Relaxed point defects in CdBeO4K4 (I222)

Each is one defect in a periodic cell, named by the atoms that it adds and removes. Nearby atoms may have rearranged, and its site needn't be the most stable one. Unless it was free, the lattice is the bulk crystal's, which may come from another functional.

One Cd vacancy (Be6Cd5K24O24, net moment 2 μB), relaxed in r2SCAN:
59
Lattice="8.6662 -5.1419 -2.7758 8.6662 5.1419 2.7758 0 10.2838 16.6548" pbc="T T T"
K 6.933 -3.71 -1.633
Cd 5.936 0 0
Cd 11.518 0 0
K 9.407 1.535 1.505
K 3.781 1.589 1.47
K 7.901 -1.665 1.56
O 10.533 -0.941 1.735
O 12.497 0.944 1.682
O 0.816 0.929 1.775
O 6.821 0.96 1.774
Be 5.819 -0.005 2.776
Be 11.523 0.005 2.775
O 4.794 0.957 3.775
K 13.704 1.629 3.811
O 10.584 0.963 3.851
K 10.358 3.712 3.883
K 7.873 1.483 4.176
K 4.991 3.572 4.308
O 13.562 4.201 4.444
O 7.819 4.191 4.548
Be 8.647 5.128 5.651
K 12.24 3.512 6.508
O 3.842 4.187 6.565
O 9.675 4.216 6.634
O 7.625 6.04 6.641
O 15.403 4.199 6.667
K 10.865 6.729 6.906
K 9.492 1.603 6.989
K 6.444 3.556 6.972
Cd 2.991 5.142 8.327
Cd 8.676 5.142 8.327
Cd 14.237 5.142 8.327
K 10.865 3.555 9.749
K 6.444 6.728 9.683
K 9.492 8.681 9.666
O 7.625 4.244 10.014
O 9.675 6.068 10.021
O 15.403 6.085 9.988
O 3.842 6.097 10.089
K 12.24 6.771 10.147
Be 8.647 5.156 11.003
O 7.819 6.092 12.107
O 13.562 6.083 12.211
K 4.991 6.711 12.347
K 7.873 8.8 12.479
K 10.358 6.572 12.772
K 13.704 8.655 12.843
O 10.584 9.321 12.804
O 4.794 9.327 12.879
Be 5.819 10.288 13.879
Be 11.523 10.279 13.88
O 6.821 9.324 14.88
O 0.816 9.355 14.88
O 10.533 11.225 14.919
O 12.497 9.34 14.973
K 7.901 11.948 15.094
K 3.781 8.695 15.185
K 9.407 8.749 15.15
K 6.933 13.994 18.287
